Relaxed structures from a DFT study of the reaction Si-O + HCl → Si-Cl + H-O of one molecule with one Si-O bond in organosilicate glass (SiCOH) with one methyl group to each Si (modelled as Si22C22O33H66)

They can include metastable forms, forms that only their symmetry keeps from distorting, and reference structures, such as a clean host or a free molecule. Many lattices were held, and may come from another functional. Learned potentials proposed many of the starting structures, and made any amorphous part.

A cell of the film after the reaction (22 C, 1 Cl, 67 H, 33 O and 22 Si atoms), relaxed in r2SCAN+rVV10:
145
Lattice="11.9226 0.101 -0.072 0.0994 11.7058 -0.0318 -0.0716 -0.0326 11.9666" pbc="T T T"
H 8.287 3.123 0.049
O 1.991 3.596 0.104
O 4.344 4.742 0.112
H 9.756 7.194 0.05
O 0.675 1.304 0.225
H 9.664 2.082 0.354
Si 4.666 0.688 0.474
O 8.459 11.111 0.635
Si 7.594 0.842 0.68
O 4.154 2.191 0.743
Si 10.024 10.674 0.815
Si 3.421 3.643 0.878
O 6.714 4.342 1.18
H 2.862 8.475 1.173
H 4.616 8.398 1.393
O 10.731 0.198 1.529
H 11.525 5.752 1.508
H 3.659 6.922 1.472
H 8.046 6.996 1.494
Si 11.92 1.294 1.629
C 3.661 7.983 1.739
H 9.491 8.442 1.734
H 11.232 8.772 1.747
C 10.241 9.213 1.905
O 4.867 11.633 1.897
O 11.267 2.746 1.952
O 7.113 1.109 2.238
O 9.032 4.061 2.39
Si 7.589 4.807 2.471
C 7.726 6.64 2.476
C 3.24 4.108 2.648
C 11.473 5.504 2.573
H 2.828 5.118 2.732
H 6.743 7.077 2.683
Si 10.587 3.915 2.843
H 2.177 1.202 2.854
H 1.501 11.33 2.95
Si 6.004 0.19 3.007
C 1.212 0.702 2.99
H 0.572 5.344 3.028
H 10.165 9.515 2.955
H 3.787 10.479 3.036
H 4.226 4.116 3.129
H 10.97 6.329 3.089
H 2.584 3.432 3.205
H 8.417 7.01 3.24
Cl 6.945 10.068 3.366
Si 3.484 8.308 3.553
O 6.821 4.303 3.826
H 1.051 7.973 3.778
O 3.485 9.941 3.785
H 0.84 0.963 3.987
O 4.763 7.604 4.299
H 5.056 1.975 4.361
O 10.69 3.446 4.403
C 1.935 7.698 4.363
C 5.372 0.944 4.547
H 1.933 6.614 4.511
H 4.523 0.359 4.914
H 11.375 7.535 5.239
H 6.145 0.953 5.32
Si 7.118 4.78 5.364
H 1.837 8.165 5.352
O 6.723 6.348 5.526
O 8.72 4.702 5.61
H 9.636 7.361 5.584
Si 5.4 7.27 5.75
Si 10.063 3.82 5.857
C 10.62 7.546 6.029
H 6.361 9.51 5.995
H 0.333 11.345 6.111
H 9.065 1.604 6.251
H 5.166 3.616 6.301
H 2.081 11.232 6.321
H 10.614 8.545 6.478
H 6.66 2.714 6.622
C 6.223 3.714 6.561
O 4.315 6.368 6.58
O 11.096 4.78 6.671
C 5.838 8.814 6.657
C 9.708 2.288 6.816
C 1.15 11.527 6.818
H 1.093 0.898 7.047
H 4.927 9.309 7.013
H 10.623 1.745 7.072
Si 10.945 6.271 7.317
H 6.484 8.603 7.514
H 6.291 4.169 7.553
H 3.841 0.96 7.773
H 9.198 2.544 7.751
H 2.284 4.408 7.893
O 0.995 8.97 8.039
H 3.861 3.653 8.173
Si 3.956 6.152 8.15
O 0.396 6.43 8.231
H 8.253 10.723 8.213
O 9.686 6.242 8.364
Si 0.885 10.555 8.358
C 3.222 4.493 8.454
H 4.916 11.372 8.455
O 2.888 7.283 8.597
C 4.277 0.592 8.709
Si 1.325 7.608 8.865
O 11.313 10.937 8.868
H 5.011 1.331 9.047
O 5.319 6.409 9.007
C 8.514 11.036 9.231
H 8.48 0.422 9.262
O 10.025 8.648 9.339
H 2.981 4.387 9.518
O 7.656 7.49 9.533
O 2.009 10.896 9.494
H 11.144 2.593 9.58
H 5.548 3.889 9.576
H 0.101 4.029 9.6
Si 9.256 7.228 9.583
H 5.375 9.521 9.654
Si 10.106 10.237 9.704
H 7.277 3.926 9.937
H 7.694 10.74 9.893
Si 2.955 0.346 9.971
O 2.158 1.753 10.145
Si 6.158 7.249 10.119
C 11.66 3.339 10.194
C 6.289 3.701 10.354
C 5.385 8.862 10.527
H 6.256 2.641 10.608
C 1.125 7.785 10.689
H 8.683 1.873 10.816
H 10.928 3.774 10.88
H 4.351 8.735 10.862
H 0.118 8.065 11.003
H 1.81 8.568 11.033
H 10.8 6.127 11.118
Si 1.113 2.448 11.186
C 9.759 6.461 11.181
H 1.406 6.851 11.192
H 5.941 9.37 11.324
O 10.498 10.352 11.28
H 9.14 5.587 11.415
O 3.694 11.613 11.39
O 6.27 6.322 11.461
O 6.103 0.659 11.821
Si 5.876 4.778 11.79
C 8.596 2.082 11.887

A cell of the film with the gas or its products, at a minimum along the reaction's path (22 C, 1 Cl, 67 H, 33 O and 22 Si atoms), relaxed in r2SCAN+rVV10:
145
Lattice="11.9226 0.101 -0.072 0.0994 11.7058 -0.0318 -0.0716 -0.0326 11.9666" pbc="T T T"
O 6.036 0.061 0.273
O 0.874 1.638 0.26
Si 4.441 0.385 0.399
O 4.248 1.97 0.582
Si 3.883 3.544 0.586
Si 10.063 10.728 0.657
O 10.569 0.51 0.937
O 8.466 10.731 1.006
H 3.161 8.84 1.215
H 8.282 2.104 1.284
O 6.939 4.848 1.338
H 4.575 7.773 1.26
Si 11.803 1.442 1.441
H 2.946 7.103 1.46
H 0.076 9.327 1.498
Si 7.216 11.648 1.482
H 10.508 8.493 1.612
C 3.589 7.956 1.703
C 10.941 9.493 1.708
O 4.008 11.384 1.729
H 0.379 5.518 1.77
H 8.294 7.576 1.79
O 11.163 2.84 1.952
C 7.692 1.602 2.057
H 6.852 2.256 2.314
C 3.869 4.17 2.312
O 9.378 4.7 2.328
H 3.621 5.232 2.373
H 1.414 11.321 2.516
Si 7.885 5.296 2.569
C 7.949 7.128 2.727
O 6.402 10.905 2.702
H 4.849 4.038 2.782
C 0.16 5.299 2.822
H 10.889 9.778 2.765
C 0.824 0.537 2.875
H 8.33 1.522 2.946
H 3.127 3.611 2.893
Si 10.78 4.104 2.884
H 6.956 7.532 2.944
Si 4.827 11.12 3.126
H 1.611 1.212 3.23
H 11.759 6.331 3.226
H 1.092 4.981 3.299
H 8.627 7.451 3.523
Si 3.714 8.263 3.525
H 0.171 0.31 3.724
O 7.206 4.544 3.839
O 4.196 9.805 3.802
H 4.955 1.751 3.924
H 1.298 8.551 3.948
O 4.891 7.317 4.167
C 4.579 0.813 4.345
O 10.615 3.597 4.426
C 2.124 8.026 4.443
H 1.862 6.965 4.511
H 3.539 0.967 4.652
H 5.161 0.595 5.247
H 11.411 7.54 5.277
Si 7.195 4.792 5.445
H 9.665 7.264 5.528
H 2.203 8.411 5.466
H 6.606 9.433 5.575
O 6.809 6.345 5.716
Si 5.482 7.274 5.69
H 5.032 3.701 5.796
Si 10.124 3.816 5.965
O 8.706 4.601 5.981
C 10.608 7.523 6.021
H 0.065 11.507 6.078
H 9.448 1.458 6.235
H 6.372 2.595 6.158
C 6.029 3.631 6.244
H 1.785 11.131 6.222
C 5.955 8.944 6.309
H 10.508 8.529 6.438
H 5.085 9.589 6.463
O 4.313 6.557 6.561
C 0.933 11.578 6.742
C 9.95 2.215 6.848
O 11.158 4.804 6.75
H 1.05 0.935 6.928
H 10.907 1.805 7.171
H 6.512 8.856 7.248
H 5.939 3.86 7.308
Si 10.942 6.304 7.362
H 3.627 0.746 7.506
H 2.044 4.6 7.465
H 9.342 2.374 7.746
H 3.591 3.783 7.805
H 3.506 10.718 7.774
O 0.804 9.089 8.032
C 2.932 4.601 8.105
Si 3.788 6.219 8.054
H 7.852 11.347 8.22
C 3.834 11.662 8.223
O 0.375 6.527 8.271
Si 0.553 10.671 8.307
O 9.707 6.287 8.43
O 2.817 7.445 8.51
H 4.896 11.564 8.455
O 10.928 11.055 8.633
Si 1.263 7.758 8.848
O 9.562 8.863 8.957
H 2.607 4.393 9.129
O 5.07 6.216 9.06
O 7.417 7.367 9.148
C 8.185 11.377 9.264
Cl 5.42 2.227 9.372
Si 9.02 7.391 9.399
H 5.082 9.405 9.351
Si 9.72 10.392 9.492
H 8.253 0.72 9.562
H 0.273 4.254 9.551
O 1.473 11.079 9.592
H 7.641 4.191 9.676
Si 2.722 0.276 9.776
H 11.158 2.959 9.809
Si 6.007 7.21 9.939
H 7.369 11.01 9.895
O 2.21 1.81 9.997
H 5.133 3.18 10.221
C 11.869 3.662 10.259
C 5.233 8.835 10.272
C 7.703 3.981 10.748
C 1.085 7.981 10.667
H 4.256 8.71 10.747
H 7.584 2.902 10.886
H 0.128 8.437 10.935
H 5.856 9.437 10.943
H 11.332 4.238 11.022
H 1.871 8.654 11.027
Si 1.344 2.651 11.098
H 8.709 4.242 11.088
O 10.157 10.316 11.058
O 3.63 11.503 11.079
H 1.185 7.025 11.194
C 9.439 7.113 11.174
H 10.517 7.195 11.334
O 6.317 6.459 11.354
O 4.955 4.231 11.616
H 9.119 6.144 11.555
O 2.371 3.712 11.818
Si 6.454 4.894 11.757
H 8.948 7.885 11.776

A cell of the film with the gas or its products, at a minimum along the reaction's path (22 C, 1 Cl, 67 H, 33 O and 22 Si atoms), relaxed in r2SCAN+rVV10:
145
Lattice="11.9226 0.101 -0.072 0.0994 11.7058 -0.0318 -0.0716 -0.0326 11.9666" pbc="T T T"
O 0.678 1.44 0.523
O 4.362 2.095 0.529
Si 3.657 3.552 0.644
Si 4.421 0.494 0.713
O 6.085 11.748 0.719
O 10.306 0.368 1.038
Si 9.697 10.61 1.02
H 11.502 5.737 1.083
H 3.626 8.962 1.083
H 4.408 7.382 1.268
H 11.8 9.42 1.328
O 6.613 4.973 1.354
H 5.356 8.861 1.434
Si 11.47 1.355 1.6
H 8.126 2.17 1.552
H 8.259 7.569 1.59
H 10.436 8.349 1.668
C 4.381 8.409 1.653
C 10.811 9.367 1.8
O 8.284 10.718 1.831
O 10.78 2.798 1.869
O 3.751 0.112 2.143
Si 6.966 0.059 2.076
C 11.71 5.472 2.125
H 0.826 5.031 2.252
C 7.573 1.76 2.401
C 3.554 4.131 2.384
O 9.018 4.637 2.371
H 3.155 5.15 2.416
H 6.738 2.436 2.615
Si 7.607 5.414 2.55
C 7.92 7.226 2.571
Si 10.535 4.173 2.689
H 11.616 6.382 2.726
H 7.025 7.792 2.829
H 4.542 4.152 2.856
H 10.937 9.547 2.873
H 2.892 3.488 2.976
H 1.003 11.393 2.984
C 0.325 0.596 3.21
H 1.554 8.144 3.236
H 8.246 1.782 3.266
H 8.703 7.476 3.297
O 6.139 11.262 3.297
Si 3.986 8.446 3.462
H 1.012 1.342 3.624
Si 4.524 11.417 3.554
H 2.305 6.634 3.782
H 11.497 0.479 3.905
O 6.846 4.875 3.881
C 2.34 7.722 3.874
O 3.919 9.994 4.018
O 10.724 3.873 4.279
O 5.185 7.687 4.277
H 4.362 1.983 4.502
C 4.069 0.989 4.855
H 2.1 7.986 4.91
H 7.87 9.087 5.038
H 3.002 1.014 5.099
H 0.201 6.817 5.166
H 10.435 7.414 5.297
Si 7.126 4.923 5.483
H 9.125 1.646 5.704
O 8.736 4.871 5.693
Si 5.899 7.784 5.74
H 4.619 0.785 5.779
H 6.75 2.547 5.777
Si 10.064 3.937 5.767
C 11.404 7.331 5.804
C 7.136 9.139 5.849
H 6.642 10.113 5.778
O 6.57 6.333 6.05
H 4.02 5.166 6.074
H 2.436 5.954 6.084
H 11.728 8.341 6.074
H 5.284 3.432 6.214
C 6.373 3.449 6.275
C 9.747 2.232 6.388
H 10.697 1.702 6.515
C 3.243 5.581 6.723
H 11.731 10.679 6.672
O 11.071 4.691 6.793
O 4.722 8.044 6.847
H 7.669 9.089 6.804
H 1.553 10.277 6.916
H 6.639 3.388 7.334
H 2.836 4.774 7.335
Si 11.191 6.242 7.277
H 0.769 0.151 7.376
H 9.249 2.257 7.363
C 0.688 10.776 7.367
Si 3.88 6.974 7.745
H 3.248 0.464 7.807
O 9.85 6.715 8.051
H 3.863 10.539 8.24
H 8.021 0.147 8.328
O 0.533 6.141 8.382
O 2.619 7.789 8.388
C 3.799 11.579 8.577
H 4.713 0.252 8.769
Cl 4.306 3.129 8.944
O 4.861 6.493 8.961
O 7.452 7.052 8.972
O 9.105 9.082 9.062
Si 0.383 10.201 9.095
Si 1.28 7.333 9.203
Si 9.011 7.458 9.211
O 0.232 8.581 9.18
H 5.791 9.592 9.227
C 8.117 0.078 9.417
H 0.058 3.878 9.634
O 10.919 10.955 9.559
H 8.463 1.049 9.789
H 7.108 3.869 9.758
Si 6.058 7.228 9.793
H 7.224 11.6 9.81
H 10.962 2.567 9.909
Si 9.397 10.461 9.874
H 4.261 3.896 9.993
Si 2.679 0.003 10.138
C 5.707 8.996 10.141
O 1.607 10.579 10.097
O 1.945 1.45 10.241
C 11.63 3.312 10.356
H 4.701 9.134 10.548
C 7.163 3.719 10.84
H 2.568 6.109 10.885
C 1.729 6.812 10.906
C 9.597 6.92 10.877
H 6.414 9.398 10.877
H 9.608 5.827 10.952
H 6.843 2.693 11.056
H 11.048 3.903 11.072
H 10.607 7.293 11.072
H 8.209 3.819 11.152
O 6.228 6.433 11.203
Si 1.104 2.376 11.275
H 0.902 6.325 11.43
O 3.675 11.438 11.444
H 2.042 7.688 11.486
O 9.274 10.139 11.466
O 4.523 4.521 11.71
H 8.938 7.311 11.656
Si 6.12 4.923 11.767
O 2.121 3.492 11.911

A cell of the film with the gas or its products, at a minimum along the reaction's path (22 C, 1 Cl, 67 H, 33 O and 22 Si atoms), relaxed in r2SCAN+rVV10:
145
Lattice="11.9226 0.101 -0.072 0.0994 11.7058 -0.0318 -0.0716 -0.0326 11.9666" pbc="T T T"
O 4.131 5 0.106
O 1.879 3.628 0.294
Si 4.484 0.833 0.724
O 6.097 0.642 0.815
Si 9.777 10.665 0.774
O 4.114 2.39 0.859
O 6.953 3.98 0.945
O 10.263 0.462 0.991
Si 3.362 3.825 0.952
H 7.478 7.098 0.991
H 11.83 5.86 1.098
Si 11.488 1.499 1.22
H 4.112 8.742 1.249
O 8.208 10.686 1.225
H 3.042 7.341 1.411
H 2.377 8.987 1.422
H 11.717 9.302 1.463
O 10.865 2.958 1.572
H 5.939 6.779 1.806
C 3.217 8.366 1.755
H 10.192 8.475 1.809
C 10.691 9.449 1.817
C 7.026 6.695 1.9
Si 7.164 11.706 1.941
O 3.824 0.032 1.976
H 8.498 1.976 2.235
O 9.13 4.81 2.19
Si 7.511 4.942 2.152
C 11.813 5.608 2.163
H 1.192 11.54 2.412
Si 10.618 4.256 2.513
H 0.903 5.227 2.528
C 0.663 0.819 2.653
C 3.34 4.368 2.708
H 11.532 6.509 2.72
H 7.336 7.315 2.747
H 1.501 1.509 2.8
H 3.03 5.409 2.829
C 7.967 1.301 2.91
H 10.734 9.791 2.857
O 6.176 10.886 2.969
H 4.359 4.289 3.104
H 2.689 3.74 3.326
Si 4.629 11.296 3.356
H 7.279 1.899 3.514
H 0.104 0.765 3.594
H 8.708 0.842 3.577
O 6.914 4.367 3.558
Si 3.42 8.497 3.585
O 3.822 10.044 3.97
O 10.749 3.768 4.064
O 4.666 7.546 4.062
H 4.942 1.886 4.159
H 1.036 8.656 4.154
H 1.646 7.021 4.475
C 1.89 8.087 4.539
C 4.488 0.986 4.588
H 3.454 1.231 4.856
H 11.152 7.609 5.009
Si 7.172 4.825 5.109
O 6.71 6.372 5.266
O 8.761 4.823 5.425
H 5.026 0.74 5.509
Si 5.379 7.273 5.498
Si 10.159 4.007 5.561
H 2.003 8.338 5.601
H 9.511 7.597 5.686
H 6.468 9.456 5.677
H 9.263 1.734 5.831
C 10.574 7.699 5.933
H 5.227 3.602 5.965
H 6.713 2.662 6.165
C 6.286 3.669 6.23
H 10.743 8.698 6.346
C 5.841 8.846 6.337
C 9.905 2.398 6.419
O 11.184 4.943 6.415
O 4.323 6.386 6.367
H 0.244 11.482 6.358
H 2 11.412 6.517
H 10.85 1.882 6.599
H 4.946 9.43 6.579
C 1.077 11.684 7.041
Si 11.043 6.394 7.149
H 1.002 1.055 7.274
H 6.359 4.003 7.27
H 6.401 8.654 7.259
H 9.421 2.559 7.389
H 2.232 4.395 7.433
H 3.622 1.058 7.653
H 3.816 3.626 7.694
H 8.495 11.273 7.788
Si 3.962 6.061 7.912
C 3.147 4.421 8.034
O 0.541 6.587 7.961
H 4.362 11.198 8.133
O 1.165 9.129 8.16
O 9.896 6.258 8.307
C 4.096 0.528 8.484
O 3.018 7.26 8.473
Si 0.89 10.675 8.575
H 5.073 0.98 8.66
O 5.343 6.063 8.776
Si 1.469 7.652 8.767
C 8.498 11.302 8.883
O 9.849 8.787 8.991
H 2.878 4.182 9.066
O 7.634 7.361 9.12
O 11.318 10.948 9.115
H 8.456 0.644 9.225
H 7.541 10.9 9.234
H 11.394 3.23 9.259
H 0.687 4.402 9.401
Si 9.247 7.317 9.354
Si 9.894 10.313 9.562
O 1.959 11.094 9.732
H 8.959 3.399 9.807
Si 6.337 6.725 9.871
Si 3.005 0.528 9.973
C 0.074 3.737 10.014
O 2.274 1.972 10.187
H 5.009 8.748 10.17
Cl 5.698 2.915 10.252
H 11.315 4.464 10.523
C 1.246 7.674 10.596
O 6.914 5.52 10.807
C 5.455 8.006 10.843
C 8.714 3.236 10.861
H 0.337 8.201 10.901
H 8.659 2.157 11.049
H 1.248 6.672 11.04
H 2.096 8.222 11.018
Si 1.117 2.681 11.095
H 4.26 4.766 11.149
C 9.676 6.879 11.093
O 9.803 10.214 11.181
O 3.847 0.17 11.317
Si 7.106 3.997 11.306
H 9.415 5.85 11.343
H 10.747 7.006 11.263
H 4.646 7.543 11.416
H 9.528 3.62 11.479
H 6.114 8.532 11.541
O 0.272 1.501 11.835
H 9.153 7.538 11.792

A cell of the film after the reaction (22 C, 1 Cl, 67 H, 33 O and 22 Si atoms), relaxed in r2SCAN+rVV10:
145
Lattice="11.9226 0.101 -0.072 0.0994 11.7058 -0.0318 -0.0716 -0.0326 11.9666" pbc="T T T"
O 1.9 3.78 0.072
O 4.106 5.083 0.432
H 5.031 5.081 0.723
Si 9.785 10.737 0.731
Si 4.453 0.882 0.76
O 10.32 0.522 0.894
O 6.076 0.776 0.859
O 4.005 2.418 0.872
O 6.754 4.179 0.908
Si 3.227 3.836 1.019
H 7.743 7.134 1.023
H 11.618 5.978 1.059
O 8.208 10.81 1.139
Si 11.6 1.47 1.218
H 4.086 8.757 1.206
H 2.981 7.387 1.39
H 2.365 9.056 1.415
O 11.063 2.968 1.543
H 11.657 9.316 1.505
C 3.19 8.407 1.73
H 10.086 8.579 1.849
C 10.634 9.527 1.834
O 3.83 0.071 2.024
Si 7.075 0.08 1.957
C 7.32 6.781 1.968
H 6.265 7.073 2.01
O 9.082 4.55 2.093
Si 7.52 4.96 2.142
C 11.629 5.727 2.123
H 8.568 2.002 2.25
Si 10.629 4.224 2.465
H 0.746 5.5 2.501
H 1.087 11.377 2.476
C 0.63 0.685 2.711
H 11.217 6.579 2.674
C 2.898 4.105 2.819
H 7.824 7.302 2.79
H 1.512 1.294 2.928
C 8.016 1.336 2.918
H 10.675 9.897 2.865
O 6.216 10.917 2.939
H 2.712 5.158 3.049
H 2.07 3.512 3.22
H 3.806 3.825 3.367
Si 4.674 11.305 3.371
H 7.356 1.95 3.537
O 6.854 4.415 3.525
H 0.004 0.663 3.611
H 8.745 0.842 3.571
Si 3.432 8.51 3.554
O 10.776 3.76 4.021
O 4.666 7.521 3.996
O 3.884 10.036 3.966
H 5.046 1.859 4.238
H 1.071 8.736 4.165
H 1.628 7.076 4.462
C 1.91 8.132 4.532
C 4.572 0.959 4.644
H 3.548 1.225 4.931
H 11.231 7.698 4.941
Si 7.165 4.852 5.077
O 8.77 4.855 5.308
O 6.705 6.396 5.255
Si 10.167 4.047 5.503
Si 5.348 7.263 5.454
H 5.114 0.672 5.551
H 9.565 7.679 5.557
H 2.047 8.37 5.593
H 6.378 9.474 5.651
H 9.273 1.781 5.838
C 10.62 7.779 5.842
H 5.26 3.623 6.014
H 6.755 2.685 6.158
C 6.33 3.692 6.231
O 11.181 5.014 6.329
O 4.285 6.354 6.293
C 5.768 8.842 6.307
H 10.77 8.774 6.272
C 9.905 2.468 6.41
H 0.3 11.575 6.373
H 2.053 11.467 6.542
H 10.852 1.963 6.619
H 4.862 9.402 6.562
C 1.032 0.037 7.098
Si 11.026 6.462 7.067
H 6.339 8.65 7.222
H 1.077 1.107 7.33
H 6.443 4.035 7.266
H 9.412 2.662 7.369
H 2.232 4.413 7.518
H 3.795 0.967 7.682
H 3.81 3.643 7.81
H 8.551 11.362 7.782
Si 3.963 6.099 7.865
O 0.491 6.619 7.953
C 3.158 4.47 8.102
O 1.135 9.155 8.13
O 9.806 6.337 8.151
H 4.468 11.094 8.204
O 3.002 7.308 8.379
C 4.217 0.432 8.538
Si 0.921 10.701 8.575
O 5.383 6.191 8.658
Si 1.458 7.677 8.727
H 5.196 0.861 8.756
C 8.533 11.341 8.877
O 9.9 8.829 8.951
O 11.354 11.007 9.126
H 11.342 2.847 9.25
H 0.501 4.142 9.198
H 2.914 4.322 9.158
O 7.64 7.493 9.159
H 7.577 10.906 9.191
H 8.468 0.669 9.267
Si 9.258 7.367 9.284
Si 9.931 10.347 9.543
O 2.013 11.059 9.73
Si 6.328 6.792 9.825
H 8.877 3.244 9.918
C -0.018 3.485 9.903
Si 3.064 0.489 9.979
O 2.341 1.944 10.114
H 4.983 8.79 10.233
Cl 5.579 2.993 10.252
H 11.189 4.196 10.387
C 1.286 7.677 10.561
O 6.922 5.556 10.71
H 10.887 6.608 10.918
C 5.406 7.994 10.857
H 0.347 8.121 10.902
Si 1.178 2.648 11.017
C 8.597 3.188 10.974
H 1.383 6.672 10.99
C 9.812 6.803 10.95
H 2.102 8.287 10.966
H 8.485 2.133 11.249
O 9.826 10.217 11.16
Si 7.003 4.046 11.27
H 9.314 5.886 11.266
O 3.851 0.166 11.366
H 4.577 7.487 11.36
H 9.409 3.595 11.579
H 6.042 8.462 11.616
H 9.635 7.572 11.709
O 0.507 1.455 11.91

A cell of the film with the gas or its products, at a minimum along the reaction's path (22 C, 1 Cl, 67 H, 33 O and 22 Si atoms), relaxed in r2SCAN+rVV10:
145
Lattice="11.9226 0.101 -0.072 0.0994 11.7058 -0.0318 -0.0716 -0.0326 11.9666" pbc="T T T"
O 4.657 4.747 0.019
O 2.268 3.65 0.15
O 0.813 1.435 0.286
O 6.175 0.183 0.399
Si 4.599 0.587 0.471
O 4.471 2.193 0.475
Si 3.766 3.627 0.79
Si 10.076 10.578 0.799
O 10.562 0.353 1.128
O 7.08 4.607 1.094
O 8.474 10.595 1.111
H 4.492 7.871 1.208
H 2.929 8.705 1.155
Si 11.783 1.345 1.52
H 2.997 6.961 1.453
H 8.088 7.489 1.526
H 11.989 9.228 1.508
H 8.389 2.018 1.552
Si 7.294 11.581 1.626
H 0.372 5.464 1.66
C 3.494 7.915 1.662
H 10.486 8.324 1.739
C 10.942 9.315 1.824
O 4.084 11.697 1.82
O 11.137 2.791 1.866
C 7.849 1.461 2.323
O 9.385 4.674 2.338
Si 7.85 5.194 2.392
C 7.78 7.032 2.469
C 3.746 3.945 2.602
H 7.033 2.101 2.675
C 0.177 5.248 2.717
H 6.759 7.364 2.682
O 6.376 10.813 2.75
H 1.4 11.329 2.73
Si 10.801 4.056 2.816
H 3.381 4.949 2.836
H 10.927 9.606 2.88
C 0.811 0.568 3.015
H 4.768 3.878 2.993
H 3.123 3.219 3.136
H 11.789 6.282 3.127
H 8.541 1.304 3.158
H 1.118 4.926 3.172
Si 4.829 11.153 3.179
H 1.593 1.265 3.334
H 8.422 7.424 3.266
Si 3.61 8.279 3.47
O 7.115 4.52 3.688
O 4.058 9.839 3.691
H 0.143 0.4 3.867
H 1.201 8.566 3.928
O 4.786 7.34 4.122
H 5.154 1.653 4.214
O 10.713 3.506 4.353
C 2.034 8.044 4.411
C 4.687 0.719 4.54
H 1.777 6.983 4.49
H 3.658 0.944 4.84
Cl 9.131 10.704 4.951
H 11.362 7.545 5.117
Si 7.24 4.818 5.285
H 9.585 9.542 5.277
H 5.225 0.366 5.427
H 2.129 8.437 5.431
O 6.773 6.348 5.562
Si 5.398 7.21 5.626
H 9.653 7.453 5.642
H 6.35 9.459 5.631
O 8.807 4.758 5.691
Si 10.159 3.867 5.838
H 5.199 3.613 5.943
C 10.689 7.593 5.977
H 6.631 2.579 6.103
H 0.139 11.438 6.091
C 6.252 3.597 6.241
H 1.9 11.288 6.176
H 9.191 1.646 6.285
C 5.773 8.865 6.349
O 4.299 6.362 6.485
H 10.808 8.572 6.455
O 11.234 4.831 6.601
H 4.855 9.415 6.584
C 1.012 11.612 6.73
C 9.83 2.352 6.825
H 0.995 0.985 6.933
H 10.744 1.821 7.103
H 6.309 3.837 7.308
Si 11.05 6.309 7.258
H 6.374 8.768 7.259
H 3.784 1.215 7.595
H 9.313 2.634 7.749
H 2.279 4.396 7.857
O 1.026 9.08 7.966
H 3.895 3.715 8.12
Si 3.957 6.175 8.063
O 0.497 6.52 8.149
H 8.367 11.274 8.068
H 4.87 11.587 8.187
O 9.806 6.267 8.314
Si 0.867 10.662 8.3
C 3.221 4.529 8.399
C 4.251 0.805 8.497
O 2.956 7.375 8.506
H 5.008 1.521 8.836
Si 1.397 7.72 8.781
O 5.344 6.367 8.89
O 11.345 11.016 8.934
O 9.968 8.772 9.044
O 7.658 7.541 9.222
C 8.521 11.261 9.152
O 2.051 11.048 9.343
Si 9.258 7.343 9.404
H 5.261 9.491 9.427
H 8.501 0.593 9.527
H 6.077 3.697 9.54
H 3.013 4.43 9.47
Si 10.033 10.311 9.591
H 7.634 10.823 9.623
Si 3.003 0.495 9.816
H 11.193 2.922 9.791
H 0.242 4.301 9.819
Si 6.21 7.281 9.916
O 2.189 1.868 10.123
H 7.76 3.883 10.067
C 5.394 8.873 10.32
C 11.801 3.601 10.4
C 6.742 3.66 10.408
C 1.169 7.927 10.596
H 6.731 2.64 10.81
H 4.402 8.707 10.751
H 0.17 8.273 10.87
H 1.887 8.677 10.949
H 5.983 9.449 11.043
C 9.672 6.766 11.103
H 1.376 6.991 11.129
O 3.832 11.663 11.14
H 11.15 4.045 11.161
H 10.751 6.632 11.223
O 10.22 10.204 11.199
Si 1.263 2.583 11.256
H 9.188 5.809 11.322
O 6.449 6.404 11.268
Si 6.185 4.857 11.695
H 9.332 7.489 11.849
